Relaxed structures from a DFT study of As substituting for Si at the coincidence interface of B20 CoSi(001) with Ta-terminated WC-type TaN(0001)

They can include metastable forms and reference structures, such as a clean host or a free molecule. Learned potentials proposed many of the starting structures, and made any amorphous part.

A periodic cell (AsCo80N63Si79Ta84), relaxed in r2SCAN with the first 74 atoms held:
307
Lattice="8.7644 0 0 -4.3822 17.5288 0 -0.3116 -1.0505 22.454" pbc="T T T"
Co 3.882 3.992 0.503
Co -0.502 4.121 0.508
Co 3.947 8.681 0.545
Co -0.561 8.758 0.528
Si 7.466 1.862 0.631
Si 3.067 6.29 0.577
Si -1.336 6.476 0.585
Si 2.982 1.716 0.663
Si 3.086 10.933 0.671
Si -1.466 11.014 0.71
Co -0.606 13.179 0.732
Co -0.593 17.106 0.742
Co 4.016 17.264 0.721
Co 4.055 13.082 0.756
Si 3.081 15.164 0.82
Si 1.692 13.062 0.906
Si -1.637 15.138 0.925
Si 1.684 17.248 0.906
Si 1.688 8.6 0.998
Si 1.69 4.043 1.128
Si 6.053 4.155 1.085
Co 0.833 6.434 1.306
Co 5.19 6.435 1.349
Si 6.054 8.641 1.275
Co 0.816 10.894 1.315
Co 5.2 1.917 1.366
Co 0.803 1.946 1.489
Co 0.853 15.151 1.524
Si -2.711 17.23 1.525
Co 5.17 10.843 1.577
Si -2.705 12.961 1.594
Co -3.662 15.147 1.78
N -0.018 4.941 19.437
N -0.019 -0.039 19.543
N 2.909 -0.026 19.532
N 5.828 0.007 19.532
N 7.292 2.448 19.5
N 1.429 2.474 19.473
N 4.379 2.505 19.486
N 2.913 4.954 19.464
N 5.825 4.983 19.461
N -1.473 7.415 19.494
N 1.437 7.44 19.463
N 4.38 7.473 19.518
N 0.001 9.927 19.483
N 2.921 9.933 19.542
N -2.922 9.959 19.544
N -1.463 12.439 19.6
N 1.44 12.474 19.552
N 4.381 12.469 19.633
N -2.93 14.991 19.624
N 0.008 15.025 19.561
N 2.909 14.967 19.618
Ta -1.467 4.138 20.834
Ta 2.89 1.722 20.862
Ta 2.886 6.648 20.875
Ta -1.422 9.074 20.869
Ta 4.372 -0.806 21.004
Ta 7.263 -0.847 20.96
Ta 0.023 1.628 21.005
Ta 5.803 1.726 21.044
Ta 1.437 4.118 21.017
Ta 4.364 4.226 20.956
Ta 0.008 6.552 20.969
Ta 5.821 6.644 21.05
Ta 1.441 9.048 21.025
Ta 4.381 9.159 21.033
Ta 0.008 11.543 21.02
Ta 2.894 11.606 20.99
Ta -1.439 14.159 20.99
Ta 1.46 -0.855 21.132
Ta 1.414 14.095 21.057
Ta -2.907 11.592 21.153
Ta 4.412 14.145 21.185
Co -1.404 5.438 2.614
Co 2.989 5.4 2.644
Co 7.336 0.995 2.728
Si 3.881 3.24 2.728
Si -0.535 3.279 2.729
Si -0.496 7.73 2.708
Si 3.854 7.706 2.717
Co 2.944 9.842 2.704
Co -1.389 9.892 2.744
Co 3.019 1.011 2.817
Si -0.47 12.104 2.867
Si 3.822 12.081 2.911
Co 2.936 14.162 2.881
Si -0.488 16.39 2.94
Co -1.389 14.209 2.979
Si 3.793 16.438 2.96
Si 0.845 5.486 3.457
Si 5.236 5.483 3.472
Si 0.837 9.898 3.529
Si 0.828 1.079 3.63
Si 5.24 1.054 3.575
Co 1.734 3.223 3.595
Co 6.108 3.22 3.569
Co 1.72 7.648 3.579
Co 6.116 7.651 3.573
Si 5.226 9.881 3.625
Si 0.846 14.223 3.707
Co -2.654 12.009 3.784
Co 1.706 12.002 3.778
Si -3.559 14.233 3.821
Co 1.709 16.349 3.796
Co -2.658 16.367 3.822
Co -0.479 4.174 4.83
Co 3.926 4.165 4.832
Si 7.409 1.921 4.949
Si -1.342 6.318 4.873
Si 3.033 6.31 4.861
Co 3.905 8.55 4.886
Co -0.48 8.564 4.878
Co 3.922 -0.225 5.03
Co 8.286 -0.224 5.028
Si 3.033 1.916 4.967
Si -1.333 10.689 5.046
Si 3.026 10.675 5.035
Co -0.472 12.915 5.08
Co 3.892 12.905 5.079
Si 3.02 15.055 5.142
Si -1.346 15.064 5.157
Si 1.646 4.126 5.685
Si 6.06 4.115 5.696
Co 0.773 6.366 5.736
Co 5.183 6.376 5.728
Si 1.654 8.503 5.739
Co 0.777 1.976 5.812
Co 5.195 1.962 5.804
Si 6.063 8.503 5.765
Si 1.642 -0.265 5.894
Co 0.779 10.724 5.909
Co 5.165 10.734 5.917
Si -2.718 12.863 5.949
Si 1.662 12.856 5.936
Si 1.663 17.24 5.887
Co -3.607 15.118 6.017
Co 0.795 15.099 5.995
Si 3.87 3.297 7.035
Co -1.39 5.434 6.996
Co 2.97 5.437 6.97
Co 2.977 1.067 7.119
Co 7.372 1.066 7.085
Si 3.865 7.67 7.101
Co 2.956 9.788 7.142
Si -0.536 3.304 7.152
Si -0.539 7.651 7.174
Co -1.404 9.783 7.165
Si -0.53 12.025 7.327
Si 3.849 12.027 7.337
Co -1.42 14.187 7.289
Co 2.969 14.184 7.278
Si -0.523 16.441 7.276
Si 3.852 16.467 7.361
Si 5.269 5.51 7.825
Co 1.703 3.279 7.892
Si 0.79 5.457 7.87
Co 1.672 7.605 7.934
Si 5.259 1.145 7.969
Si 0.793 1.152 8.007
Co 6.127 3.263 7.95
Co 6.127 7.585 8.025
Si 0.81 9.811 8.028
Si 5.248 9.846 8.021
Si 0.843 14.241 8.133
Si -3.57 14.265 8.148
Co -2.677 16.447 8.141
Co 1.704 11.948 8.156
Co -2.657 11.975 8.195
Co 1.749 16.399 8.175
Co 3.974 4.22 9.059
Si 3.016 6.301 9.208
Co 3.91 8.538 9.235
Co 3.912 -0.115 9.317
Si 3.043 2.028 9.293
Co -0.549 4.24 9.365
Co -0.502 8.503 9.415
Co -0.497 12.957 9.485
Co 3.865 12.955 9.513
Co 8.273 -0.088 9.568
Si 3.019 10.611 9.633
Si -1.365 15.175 9.596
Si -1.353 10.702 9.753
Si 3.004 15.115 9.847
Si 1.961 4.238 9.938
Si -1.379 6.349 9.861
Si 5.977 4.331 10.037
As 7.421 2.136 10.103
Co 0.974 2.22 10.141
Co 5.058 2.151 10.107
Co 0.923 6.233 10.069
Co 5.006 6.378 10.074
Si 1.784 8.336 10.083
Si 5.969 -0.116 10.209
Si 1.779 0.033 10.164
Si 5.987 8.433 10.151
Si 1.63 12.8 10.248
Si -2.735 12.983 10.249
Co 0.837 10.516 10.29
Co 5.193 10.659 10.29
Co 0.744 15.188 10.31
Co -3.518 15.27 10.328
Ta 4.346 4.152 12.113
Ta 2.894 6.634 12.132
Ta 2.902 1.595 12.158
Ta 4.329 9.144 12.234
Ta -1.447 9.247 12.231
Ta -1.455 14.172 12.248
Ta -0.001 1.523 12.32
Ta 5.841 1.589 12.337
Ta 1.398 4.142 12.305
Ta 7.309 4.088 12.269
Ta -0.041 6.67 12.272
Ta 5.871 6.657 12.291
Ta 2.927 11.639 12.254
Ta 0.001 11.752 12.311
Ta 4.358 14.079 12.331
Ta 2.933 16.571 12.288
Ta -0.019 16.68 12.284
Ta 1.46 9.231 12.393
Ta -2.938 11.663 12.443
Ta 1.482 14.176 12.419
Ta -2.97 16.595 12.438
N 1.449 2.425 13.711
N 4.363 2.456 13.678
N -0.036 5 13.74
N 2.906 4.975 13.663
N 5.828 4.954 13.681
N -1.474 7.519 13.736
N 1.446 7.48 13.72
N 4.374 7.476 13.707
N -0.012 -0.089 13.836
N 2.905 -0.053 13.77
N 5.828 -0.081 13.774
N 7.306 2.448 13.759
N -0.021 10.023 13.774
N 2.928 9.988 13.778
N 5.829 9.967 13.766
N -1.465 12.507 13.816
N 1.452 12.473 13.81
N 4.383 12.462 13.85
N -2.931 14.935 13.811
N -0.014 14.992 13.785
N 2.933 14.958 13.841
Ta 2.91 1.623 15.149
Ta 1.446 4.129 15.145
Ta 4.366 4.129 15.11
Ta 2.911 6.637 15.124
Ta -0.012 1.617 15.197
Ta 5.828 1.619 15.184
Ta 7.288 4.129 15.154
Ta -0.014 6.648 15.16
Ta 5.828 6.639 15.154
Ta -1.472 9.148 15.181
Ta 1.451 9.144 15.204
Ta 4.374 9.138 15.185
Ta 2.915 11.645 15.23
Ta -0.009 11.653 15.229
Ta -1.466 14.147 15.236
Ta -0.013 16.648 15.21
Ta 2.91 16.64 15.23
Ta -2.927 11.644 15.262
Ta 1.453 14.143 15.258
Ta 4.376 14.137 15.266
Ta -2.929 16.637 15.252
N 1.449 2.461 16.608
N 4.368 2.466 16.597
N 7.289 2.453 16.619
N -0.01 4.963 16.593
N 2.91 4.963 16.575
N 5.822 4.966 16.585
N -1.477 7.465 16.609
N 1.452 7.465 16.605
N 4.371 7.468 16.606
N -0.008 9.973 16.645
N -0.011 -0.053 16.674
N 2.911 -0.045 16.653
N 5.83 -0.044 16.656
N 2.918 9.971 16.654
N 5.83 9.969 16.659
N -1.47 12.479 16.697
N 1.456 12.474 16.687
N 4.375 12.475 16.711
N -2.93 14.972 16.71
N -0.011 14.982 16.686
N 2.918 14.974 16.705
Ta 2.909 1.632 18.047
Ta -1.479 4.128 18.025
Ta 1.448 4.131 18.045
Ta 4.369 4.138 18.033
Ta -0.013 6.624 18.045
Ta 2.912 6.628 18.031
Ta -0.016 1.623 18.08
Ta 5.827 1.634 18.081
Ta 5.827 6.633 18.062
Ta -1.472 9.126 18.065
Ta 1.456 9.129 18.085
Ta 4.376 9.134 18.099
Ta -0.007 11.635 18.119
Ta 2.917 11.636 18.13
Ta -1.466 14.145 18.148
Ta 1.453 14.146 18.146
Ta -2.933 16.651 18.147
Ta -0.01 16.663 18.111
Ta 2.909 16.651 18.12
Ta -2.929 11.639 18.163
Ta 4.376 14.142 18.188

A periodic cell (AsCo80N63Si79Ta84), relaxed in r2SCAN with the first 74 atoms held:
307
Lattice="8.7644 0 0 -4.3822 17.5288 0 -0.3116 -1.0505 22.454" pbc="T T T"
Co 3.882 3.992 0.503
Co -0.502 4.121 0.508
Co 3.947 8.681 0.545
Co -0.561 8.758 0.528
Si 7.466 1.862 0.631
Si 3.067 6.29 0.577
Si -1.336 6.476 0.585
Si 2.982 1.716 0.663
Si 3.086 10.933 0.671
Si -1.466 11.014 0.71
Co -0.606 13.179 0.732
Co -0.593 17.106 0.742
Co 4.016 17.264 0.721
Co 4.055 13.082 0.756
Si 3.081 15.164 0.82
Si 1.692 13.062 0.906
Si -1.637 15.138 0.925
Si 1.684 17.248 0.906
Si 1.688 8.6 0.998
Si 1.69 4.043 1.128
Si 6.053 4.155 1.085
Co 0.833 6.434 1.306
Co 5.19 6.435 1.349
Si 6.054 8.641 1.275
Co 0.816 10.894 1.315
Co 5.2 1.917 1.366
Co 0.803 1.946 1.489
Co 0.853 15.151 1.524
Si -2.711 17.23 1.525
Co 5.17 10.843 1.577
Si -2.705 12.961 1.594
Co -3.662 15.147 1.78
N -0.018 4.941 19.437
N -0.019 -0.039 19.543
N 2.909 -0.026 19.532
N 5.828 0.007 19.532
N 7.292 2.448 19.5
N 1.429 2.474 19.473
N 4.379 2.505 19.486
N 2.913 4.954 19.464
N 5.825 4.983 19.461
N -1.473 7.415 19.494
N 1.437 7.44 19.463
N 4.38 7.473 19.518
N 0.001 9.927 19.483
N 2.921 9.933 19.542
N -2.922 9.959 19.544
N -1.463 12.439 19.6
N 1.44 12.474 19.552
N 4.381 12.469 19.633
N -2.93 14.991 19.624
N 0.008 15.025 19.561
N 2.909 14.967 19.618
Ta -1.467 4.138 20.834
Ta 2.89 1.722 20.862
Ta 2.886 6.648 20.875
Ta -1.422 9.074 20.869
Ta 4.372 -0.806 21.004
Ta 7.263 -0.847 20.96
Ta 0.023 1.628 21.005
Ta 5.803 1.726 21.044
Ta 1.437 4.118 21.017
Ta 4.364 4.226 20.956
Ta 0.008 6.552 20.969
Ta 5.821 6.644 21.05
Ta 1.441 9.048 21.025
Ta 4.381 9.159 21.033
Ta 0.008 11.543 21.02
Ta 2.894 11.606 20.99
Ta -1.439 14.159 20.99
Ta 1.46 -0.855 21.132
Ta 1.414 14.095 21.057
Ta -2.907 11.592 21.153
Ta 4.412 14.145 21.185
Co -1.405 5.436 2.612
Co 2.989 5.397 2.643
Co 7.335 0.993 2.73
Si 3.881 3.238 2.727
Si -0.538 3.275 2.728
Si -0.495 7.731 2.706
Si 3.853 7.706 2.715
Co 2.943 9.843 2.703
Co -1.39 9.893 2.744
Co 3.017 1.01 2.818
Si -0.471 12.106 2.866
Si 3.82 12.083 2.91
Co 2.934 14.163 2.882
Si -0.489 16.391 2.943
Co -1.39 14.211 2.98
Si 3.793 16.438 2.965
Si 0.845 5.483 3.453
Si 5.236 5.48 3.469
Si 0.837 9.9 3.527
Si 0.824 1.078 3.633
Si 5.238 1.052 3.578
Co 1.734 3.218 3.595
Co 6.107 3.212 3.57
Co 1.72 7.648 3.575
Co 6.116 7.652 3.569
Si 5.225 9.882 3.623
Si 0.844 14.226 3.709
Co -2.656 12.012 3.783
Co 1.704 12.005 3.777
Si -3.561 14.236 3.821
Co -2.661 16.37 3.825
Co 1.708 16.352 3.802
Co -0.475 4.165 4.823
Co 3.925 4.158 4.83
Si -1.339 6.316 4.859
Si 3.034 6.307 4.857
Co 3.903 8.549 4.882
Co -0.481 8.565 4.874
Co 3.92 -0.221 5.037
Co 8.276 -0.219 5.039
Si 3.031 1.915 4.971
Si 7.406 1.917 4.963
Si -1.335 10.691 5.041
Si 3.022 10.676 5.032
Co -0.476 12.917 5.08
Co 3.887 12.907 5.077
Si 3.015 15.056 5.145
Si -1.35 15.066 5.159
Si 1.65 4.126 5.681
Si 6.06 4.106 5.689
Co 0.778 6.364 5.725
Co 5.182 6.37 5.718
Si 1.653 8.503 5.737
Co 0.773 1.975 5.822
Co 5.197 1.959 5.819
Si 6.058 8.502 5.76
Si 1.635 -0.264 5.899
Co 0.776 10.726 5.907
Co 5.161 10.739 5.91
Si -2.722 12.867 5.947
Si 1.657 12.858 5.934
Si 1.662 17.242 5.898
Co -3.612 15.12 6.019
Co 0.788 15.102 5.998
Si 3.868 3.293 7.037
Co -1.39 5.425 6.959
Co 2.981 5.435 6.968
Co 2.963 1.067 7.125
Co 7.364 1.066 7.133
Si 3.866 7.668 7.093
Co 2.953 9.788 7.139
Si -0.534 3.305 7.154
Si -0.545 7.651 7.156
Co -1.408 9.789 7.152
Si -0.535 12.028 7.326
Si 3.844 12.029 7.334
Co -1.427 14.189 7.292
Co 2.961 14.184 7.279
Si -0.534 16.44 7.284
Si 3.843 16.461 7.366
Si 5.28 5.5 7.817
Co 1.703 3.283 7.888
Si 0.8 5.46 7.856
Co 1.674 7.601 7.935
Si 5.241 1.134 7.984
Si 0.779 1.164 8.024
Co 6.147 3.229 7.982
Co 6.111 7.6 7.998
Si 0.805 9.809 8.022
Si 5.243 9.853 8.009
Si 0.835 14.244 8.136
Co -2.689 16.452 8.148
Co 1.696 11.948 8.154
Co -2.662 11.98 8.195
Si -3.577 14.27 8.151
Co 1.736 16.398 8.178
Co 3.982 4.211 9.057
Si 3.045 6.301 9.208
Co 3.913 8.537 9.232
Co 3.888 -0.118 9.33
Si 3.01 2.023 9.298
Co -0.518 4.216 9.354
Co -0.518 8.52 9.404
Co -0.503 12.964 9.489
Co 3.858 12.958 9.508
Co 8.248 -0.069 9.551
Si 3.012 10.616 9.623
Si -1.373 15.187 9.608
Si -1.359 10.717 9.761
Si 2.994 15.12 9.84
Si 7.378 2.096 9.92
Si 1.974 4.231 9.938
Si 5.981 4.202 10.04
As -1.344 6.319 10.038
Co 5.026 2.122 10.114
Co 0.913 2.246 10.141
Co 0.972 6.227 10.067
Co 5.037 6.357 10.066
Si 1.794 8.344 10.077
Si 5.967 8.481 10.136
Si 5.98 -0.061 10.202
Si 1.734 0.053 10.169
Si 1.626 12.801 10.247
Si -2.745 12.991 10.249
Co 0.833 10.513 10.288
Co 5.179 10.678 10.284
Co 0.742 15.197 10.312
Co -3.532 15.276 10.33
Ta 4.349 4.155 12.111
Ta 2.899 6.64 12.136
Ta 2.901 1.595 12.155
Ta 4.33 9.147 12.24
Ta -1.447 9.252 12.23
Ta -1.454 14.173 12.246
Ta -0.019 1.526 12.276
Ta 5.85 1.596 12.324
Ta 1.401 4.142 12.303
Ta 7.323 4.059 12.261
Ta -0.024 6.664 12.317
Ta 5.869 6.666 12.31
Ta 2.925 11.636 12.253
Ta 0.002 11.75 12.312
Ta 4.356 14.079 12.331
Ta 2.929 16.571 12.278
Ta -0.011 16.684 12.28
Ta 1.459 9.226 12.395
Ta -2.939 11.665 12.442
Ta 1.482 14.175 12.418
Ta -2.968 16.595 12.439
N 1.446 2.424 13.701
N 4.364 2.457 13.672
N -0.03 4.994 13.75
N 2.91 4.976 13.665
N 5.831 4.952 13.681
N -1.47 7.516 13.744
N 1.453 7.48 13.736
N 4.377 7.476 13.714
N -0.013 -0.089 13.823
N 2.906 -0.052 13.765
N 5.829 -0.079 13.768
N 7.307 2.448 13.757
N -0.019 10.022 13.777
N 2.928 9.987 13.78
N 5.83 9.968 13.769
N -1.464 12.506 13.816
N 1.452 12.472 13.81
N 4.382 12.462 13.849
N -2.931 14.934 13.811
N -0.014 14.993 13.782
N 2.932 14.958 13.837
Ta 2.91 1.624 15.143
Ta 1.448 4.127 15.146
Ta 4.368 4.128 15.109
Ta 2.914 6.635 15.13
Ta -0.011 1.616 15.186
Ta 5.829 1.618 15.179
Ta 7.289 4.127 15.153
Ta -0.011 6.646 15.172
Ta 5.83 6.637 15.161
Ta -1.471 9.149 15.184
Ta 1.453 9.144 15.207
Ta 4.376 9.138 15.188
Ta 2.916 11.645 15.23
Ta -0.008 11.654 15.23
Ta -1.466 14.148 15.235
Ta -2.929 16.638 15.248
Ta -0.012 16.65 15.206
Ta 2.911 16.641 15.224
Ta -2.926 11.645 15.262
Ta 1.454 14.144 15.257
Ta 4.377 14.137 15.265
N 1.449 2.459 16.605
N 4.369 2.465 16.595
N 7.29 2.452 16.616
N -0.008 4.96 16.596
N 2.911 4.962 16.577
N 5.824 4.964 16.587
N -1.476 7.465 16.614
N 1.454 7.465 16.61
N 4.372 7.468 16.61
N -0.007 9.973 16.647
N -0.011 -0.052 16.669
N 2.911 -0.045 16.65
N 5.831 -0.044 16.654
N 2.919 9.972 16.656
N 5.831 9.97 16.661
N -1.469 12.48 16.697
N 1.456 12.475 16.687
N 4.375 12.476 16.711
N -2.93 14.973 16.709
N -0.011 14.983 16.685
N 2.918 14.975 16.703
Ta 2.909 1.631 18.046
Ta -1.478 4.127 18.025
Ta 1.449 4.13 18.045
Ta 4.369 4.137 18.033
Ta -0.012 6.623 18.048
Ta 2.913 6.628 18.033
Ta -0.015 1.622 18.077
Ta 5.828 1.633 18.079
Ta 5.827 6.632 18.064
Ta -1.472 9.126 18.067
Ta 1.456 9.13 18.087
Ta 4.377 9.135 18.1
Ta -0.006 11.636 18.119
Ta 2.917 11.636 18.13
Ta -1.466 14.146 18.148
Ta 1.453 14.147 18.145
Ta -2.933 16.651 18.145
Ta -0.01 16.663 18.109
Ta 2.91 16.651 18.118
Ta -2.929 11.639 18.163
Ta 4.376 14.142 18.187

A periodic cell (AsCo80N63Si79Ta84), relaxed in r2SCAN with the first 74 atoms held:
307
Lattice="8.7644 0 0 -4.3822 17.5288 0 -0.3116 -1.0505 22.454" pbc="T T T"
Co 3.882 3.992 0.503
Co -0.502 4.121 0.508
Co 3.947 8.681 0.545
Co -0.561 8.758 0.528
Si 7.466 1.862 0.631
Si 3.067 6.29 0.577
Si -1.336 6.476 0.585
Si 2.982 1.716 0.663
Si 3.086 10.933 0.671
Si -1.466 11.014 0.71
Co -0.606 13.179 0.732
Co -0.593 17.106 0.742
Co 4.016 17.264 0.721
Co 4.055 13.082 0.756
Si 3.081 15.164 0.82
Si 1.692 13.062 0.906
Si -1.637 15.138 0.925
Si 1.684 17.248 0.906
Si 1.688 8.6 0.998
Si 1.69 4.043 1.128
Si 6.053 4.155 1.085
Co 0.833 6.434 1.306
Co 5.19 6.435 1.349
Si 6.054 8.641 1.275
Co 0.816 10.894 1.315
Co 5.2 1.917 1.366
Co 0.803 1.946 1.489
Co 0.853 15.151 1.524
Si -2.711 17.23 1.525
Co 5.17 10.843 1.577
Si -2.705 12.961 1.594
Co -3.662 15.147 1.78
N -0.018 4.941 19.437
N -0.019 -0.039 19.543
N 2.909 -0.026 19.532
N 5.828 0.007 19.532
N 7.292 2.448 19.5
N 1.429 2.474 19.473
N 4.379 2.505 19.486
N 2.913 4.954 19.464
N 5.825 4.983 19.461
N -1.473 7.415 19.494
N 1.437 7.44 19.463
N 4.38 7.473 19.518
N 0.001 9.927 19.483
N 2.921 9.933 19.542
N -2.922 9.959 19.544
N -1.463 12.439 19.6
N 1.44 12.474 19.552
N 4.381 12.469 19.633
N -2.93 14.991 19.624
N 0.008 15.025 19.561
N 2.909 14.967 19.618
Ta -1.467 4.138 20.834
Ta 2.89 1.722 20.862
Ta 2.886 6.648 20.875
Ta -1.422 9.074 20.869
Ta 4.372 -0.806 21.004
Ta 7.263 -0.847 20.96
Ta 0.023 1.628 21.005
Ta 5.803 1.726 21.044
Ta 1.437 4.118 21.017
Ta 4.364 4.226 20.956
Ta 0.008 6.552 20.969
Ta 5.821 6.644 21.05
Ta 1.441 9.048 21.025
Ta 4.381 9.159 21.033
Ta 0.008 11.543 21.02
Ta 2.894 11.606 20.99
Ta -1.439 14.159 20.99
Ta 1.46 -0.855 21.132
Ta 1.414 14.095 21.057
Ta -2.907 11.592 21.153
Ta 4.412 14.145 21.185
Co -1.407 5.435 2.614
Co 2.987 5.397 2.644
Co 7.334 0.992 2.729
Si 3.879 3.237 2.728
Si -0.539 3.274 2.73
Si -0.498 7.728 2.708
Si 3.853 7.705 2.716
Co 2.943 9.841 2.704
Co -1.391 9.891 2.744
Co 3.017 1.009 2.818
Si -0.471 12.102 2.867
Si 3.82 12.08 2.911
Co 2.935 14.16 2.881
Si -0.49 16.388 2.941
Co -1.39 14.207 2.98
Si 3.791 16.436 2.963
Si 0.842 5.482 3.454
Si 5.232 5.479 3.472
Si 0.835 9.896 3.529
Si 5.237 1.05 3.577
Si 0.823 1.075 3.632
Co 1.731 3.217 3.596
Co 6.104 3.212 3.572
Co 1.719 7.647 3.575
Co 6.112 7.649 3.572
Si 5.224 9.878 3.625
Si 0.844 14.22 3.708
Co -2.657 12.006 3.785
Co 1.704 11.999 3.779
Si -3.561 14.23 3.82
Co 1.707 16.347 3.8
Co -2.661 16.365 3.823
Co -0.484 4.166 4.83
Co 3.92 4.159 4.833
Si -1.348 6.314 4.866
Si 3.031 6.307 4.859
Co 3.902 8.547 4.886
Co -0.485 8.562 4.877
Co 3.92 -0.228 5.033
Co 8.274 -0.225 5.036
Si 3.029 1.91 4.967
Si 7.401 1.912 4.96
Si -1.337 10.685 5.047
Si 3.023 10.672 5.036
Co -0.476 12.91 5.081
Co 3.889 12.9 5.079
Si 3.016 15.049 5.144
Si -1.35 15.058 5.157
Si 1.643 4.123 5.681
Si 6.053 4.103 5.693
Co 0.769 6.367 5.72
Co 5.179 6.369 5.731
Si 1.65 8.503 5.737
Co 0.769 1.969 5.821
Co 5.192 1.953 5.818
Si 6.059 8.497 5.766
Si 1.632 -0.274 5.894
Co 0.776 10.719 5.911
Co 5.162 10.728 5.919
Si 1.658 12.85 5.937
Si -2.722 12.857 5.949
Si 1.66 17.234 5.895
Co -3.613 15.111 6.018
Co 0.791 15.092 5.996
Si 3.859 3.288 7.033
Co -1.41 5.426 6.984
Co 2.965 5.437 6.972
Co 2.967 1.051 7.114
Co 7.36 1.057 7.126
Si -0.549 3.294 7.148
Si 3.864 7.67 7.101
Co 2.954 9.782 7.145
Si -0.55 7.647 7.166
Co -1.41 9.779 7.168
Si -0.534 12.019 7.328
Si 3.846 12.02 7.34
Co -1.425 14.18 7.29
Co 2.963 14.174 7.279
Si -0.53 16.427 7.277
Si 3.844 16.451 7.365
Si 0.767 5.47 7.83
Si 5.266 5.5 7.831
Co 1.694 3.271 7.883
Co 1.664 7.601 7.932
Si 0.774 1.141 8.013
Si 5.246 1.127 7.984
Co 6.128 3.223 7.978
Co 6.121 7.574 8.029
Si 0.806 9.805 8.03
Si 5.244 9.84 8.027
Si 0.839 14.236 8.136
Co -2.688 16.437 8.141
Co 1.701 11.94 8.16
Co -2.661 11.97 8.196
Si -3.576 14.257 8.15
Co 1.74 16.39 8.178
Co 3.974 4.205 9.054
Si 3.034 6.334 9.205
Co 3.906 -0.143 9.323
Si 3.028 1.956 9.266
Co -0.569 4.229 9.309
Co 3.91 8.531 9.25
Co -0.507 8.489 9.409
Co 3.861 12.95 9.517
Co -0.5 12.952 9.486
Co 8.243 -0.086 9.556
Si 3.015 10.604 9.643
Si -1.368 15.169 9.599
Si -1.356 10.692 9.749
Si 2.998 15.115 9.846
Si 7.372 2.109 9.937
Si -1.385 6.321 9.891
As 1.954 4.204 9.974
Si 5.988 4.261 10.029
Co 0.908 6.224 10.049
Co 5.029 2.142 10.117
Co 0.903 2.182 10.112
Co 5.022 6.341 10.078
Si 1.765 8.323 10.094
Si 5.985 -0.06 10.205
Si 1.748 0.019 10.166
Si 5.988 8.418 10.155
Si 1.627 12.799 10.25
Co 0.83 10.511 10.294
Co 5.193 10.654 10.293
Si -2.739 12.978 10.25
Co 0.744 15.19 10.311
Co -3.525 15.267 10.329
Ta 4.352 4.16 12.117
Ta 2.911 6.673 12.144
Ta 2.898 1.588 12.161
Ta 7.325 4.063 12.241
Ta -1.441 9.249 12.228
Ta 4.339 9.154 12.245
Ta -1.454 14.173 12.247
Ta -0.021 1.524 12.276
Ta 5.847 1.597 12.327
Ta 1.411 4.144 12.314
Ta -0.025 6.685 12.274
Ta 5.879 6.663 12.297
Ta 2.929 11.644 12.256
Ta 0.003 11.755 12.313
Ta 4.358 14.08 12.332
Ta 2.928 16.573 12.281
Ta -0.012 16.683 12.278
Ta 1.468 9.242 12.399
Ta -2.935 11.666 12.446
Ta 1.483 14.177 12.419
Ta -2.971 16.595 12.442
N 1.446 2.428 13.705
N 4.364 2.457 13.676
N -0.027 5.003 13.734
N 2.912 4.982 13.67
N 5.833 4.953 13.671
N -1.465 7.521 13.736
N 1.451 7.488 13.729
N 4.381 7.481 13.716
N -0.015 -0.085 13.825
N 2.905 -0.05 13.766
N 5.829 -0.078 13.769
N 7.307 2.452 13.751
N -0.017 10.027 13.777
N 2.934 9.994 13.785
N 5.835 9.97 13.77
N -1.463 12.509 13.818
N 1.453 12.476 13.812
N -2.929 14.936 13.813
N -0.014 14.995 13.783
N 2.933 14.96 13.84
N 4.385 12.465 13.851
Ta 2.91 1.627 15.145
Ta 1.448 4.131 15.148
Ta 4.369 4.131 15.109
Ta 7.291 4.131 15.146
Ta 2.915 6.641 15.128
Ta -0.012 1.619 15.186
Ta 5.829 1.621 15.179
Ta -0.01 6.65 15.16
Ta 5.833 6.64 15.155
Ta -1.468 9.15 15.183
Ta 1.455 9.147 15.208
Ta 4.379 9.141 15.19
Ta 2.918 11.648 15.232
Ta -0.007 11.656 15.231
Ta -1.465 14.15 15.236
Ta -2.929 16.64 15.25
Ta 2.911 16.643 15.226
Ta -0.012 16.651 15.207
Ta -2.924 11.647 15.264
Ta 1.454 14.146 15.258
Ta 4.377 14.139 15.266
N 1.449 2.462 16.605
N 4.369 2.467 16.595
N 7.291 2.455 16.614
N -0.008 4.964 16.591
N 2.912 4.965 16.577
N 5.825 4.966 16.584
N -1.474 7.466 16.61
N 1.454 7.466 16.607
N 4.374 7.469 16.609
N -0.006 9.975 16.647
N -0.011 -0.05 16.67
N 2.911 -0.043 16.651
N 5.831 -0.042 16.654
N 2.921 9.974 16.657
N 5.833 9.971 16.661
N -1.468 12.482 16.698
N 1.457 12.477 16.688
N 4.377 12.477 16.712
N -2.929 14.974 16.71
N -0.01 14.985 16.686
N 2.918 14.976 16.704
Ta 2.909 1.633 18.046
Ta -1.478 4.128 18.023
Ta 1.449 4.131 18.044
Ta 4.37 4.138 18.032
Ta -0.011 6.624 18.045
Ta 2.913 6.629 18.032
Ta -0.015 1.624 18.077
Ta 5.828 1.635 18.079
Ta 5.828 6.633 18.062
Ta -1.471 9.127 18.066
Ta 1.457 9.13 18.087
Ta 4.377 9.135 18.1
Ta -0.006 11.637 18.12
Ta 2.918 11.637 18.131
Ta -1.466 14.147 18.148
Ta 1.453 14.148 18.146
Ta -2.933 16.652 18.146
Ta -0.01 16.665 18.11
Ta 2.909 16.652 18.118
Ta -2.928 11.64 18.164
Ta 4.376 14.143 18.188
